Relaxed surfaces of V3GeN (Cmcm)

Miller indices refer to the conventional cell with roughly a = 3.1 Å, b = 10.2 Å, c = 7.7 Å. A slab's termination, or an adsorbate's site, needn't be the most stable one. Unless it was free, the lattice is the bulk crystal's, which may come from another functional.

A (130) slab (8 Ge, 8 N and 24 V atoms), relaxed in RPBE:
40
Lattice="6.8631 0 0 0 7.8128 0 0 0 22.404" pbc="T T F"
Ge 1.988 1.953 7.1
N 4.893 3.951 7.713
N 4.893 7.769 7.713
V 6.816 0.45 7.834
V 4.592 1.953 7.817
V 6.816 3.457 7.834
Ge 0.952 5.86 7.92
V 2.951 4.245 8.099
V 2.951 7.474 8.099
V 5.242 5.86 8.197
V 2.333 1.953 9.671
V 4.675 0.347 9.797
Ge 6.69 1.953 9.783
V 4.675 3.559 9.797
N 2.719 0.043 10.077
N 2.719 3.864 10.077
V 2.928 5.86 10.176
V 0.766 4.3 10.293
V 0.766 7.419 10.293
Ge 5.6 5.86 10.621
Ge 4.831 1.953 11.783
V 2.802 0.394 12.111
V 2.802 3.513 12.111
V 0.64 1.953 12.228
N 0.849 3.949 12.327
N 0.849 7.77 12.327
V 5.757 4.254 12.607
Ge 3.742 5.86 12.621
V 5.757 7.465 12.607
V 1.235 5.86 12.733
V 5.189 1.953 14.207
V 0.617 0.339 14.305
V 0.617 3.568 14.305
Ge 2.616 1.953 14.484
V 3.615 4.356 14.57
V 5.839 5.86 14.587
V 3.615 7.363 14.57
N 5.538 0.044 14.691
N 5.538 3.862 14.691
Ge 1.58 5.86 15.304

A (130) slab with N added as an adsorbate (8 Ge, 9 N and 24 V atoms), relaxed in RPBE with the first 20 atoms held:
41
Lattice="6.8631 0 0 0 7.8128 0 0 0 22.404" pbc="T T F"
Ge 1.988 1.953 5.85
N 4.893 3.951 6.463
N 4.893 7.769 6.463
V 6.816 0.45 6.584
V 4.592 1.953 6.567
V 6.816 3.457 6.584
Ge 0.952 5.86 6.67
V 2.951 4.245 6.849
V 2.951 7.474 6.849
V 5.242 5.86 6.947
V 2.333 1.953 8.421
V 4.675 0.347 8.547
Ge 6.69 1.953 8.533
V 4.675 3.559 8.547
N 2.719 0.043 8.827
N 2.719 3.864 8.827
V 2.928 5.86 8.926
V 0.766 4.3 9.043
V 0.766 7.419 9.043
Ge 5.6 5.86 9.371
Ge 4.839 1.953 10.534
V 2.803 0.394 10.819
V 2.803 3.513 10.819
V 0.648 1.953 10.973
N 0.854 3.949 11.083
N 0.854 7.77 11.083
V 5.756 4.274 11.369
Ge 3.725 5.86 11.393
V 5.755 7.445 11.369
V 1.235 5.859 11.478
V 5.244 1.953 12.94
V 0.72 0.308 13.05
V 0.719 3.598 13.05
Ge 2.691 1.953 13.263
N 5.669 0.095 13.393
N 5.669 3.812 13.394
V 3.718 4.37 13.416
V 3.717 7.349 13.416
V 5.889 5.86 13.525
Ge 1.498 5.859 14.061
N 4.197 5.86 14.446

A (130) slab with N added as an adsorbate (8 Ge, 9 N and 24 V atoms), relaxed in RPBE with the first 20 atoms held:
41
Lattice="6.8631 0 0 0 7.8128 0 0 0 22.404" pbc="T T F"
Ge 1.988 1.953 5.85
N 4.893 3.951 6.463
N 4.893 7.769 6.463
V 6.816 0.45 6.584
V 4.592 1.953 6.567
V 6.816 3.457 6.584
Ge 0.952 5.86 6.67
V 2.951 4.245 6.849
V 2.951 7.474 6.849
V 5.242 5.86 6.947
V 2.333 1.953 8.421
V 4.675 0.347 8.547
Ge 6.69 1.953 8.533
V 4.675 3.559 8.547
N 2.719 0.043 8.827
N 2.719 3.864 8.827
V 2.928 5.86 8.926
V 0.766 4.3 9.043
V 0.766 7.419 9.043
Ge 5.6 5.86 9.371
Ge 4.827 1.953 10.641
V 2.784 0.379 10.83
V 2.784 3.528 10.83
V 0.611 1.953 10.972
N 0.858 3.934 11.102
N 0.858 7.785 11.102
Ge 3.754 5.86 11.347
V 5.798 4.262 11.363
V 5.798 7.458 11.363
V 1.234 5.86 11.474
Ge 2.836 1.953 13.145
V 0.711 0.44 13.189
V 5.456 1.953 13.185
V 0.711 3.467 13.189
V 3.665 4.364 13.299
V 3.665 7.355 13.299
N 5.56 3.964 13.421
V 5.978 5.86 13.363
N 5.56 7.755 13.421
Ge 1.644 5.86 14.078
N 0.214 1.953 14.203
